Relaxed surfaces of NHf2S2In (R-3m)

Miller indices refer to the conventional cell with roughly a = 3.4 Å, c = 33.1 Å. A slab's termination, or an adsorbate's site, needn't be the most stable one. Unless it was free, the lattice is the bulk crystal's, which may come from another functional.

A (0001) slab (2 Hf, 1 In, 1 N and 2 S atoms), relaxed in r2SCAN with the first 3 atoms held:
6
Lattice="3.383 0 0 -1.6915 2.9297 0 0 0 23.5669" pbc="T T F"
S 0 0 10.42
Hf 0 1.953 12.012
N 1.691 0.977 13.243
In 0 0 7.678
Hf 0 0 14.513
S 0 1.953 16.064
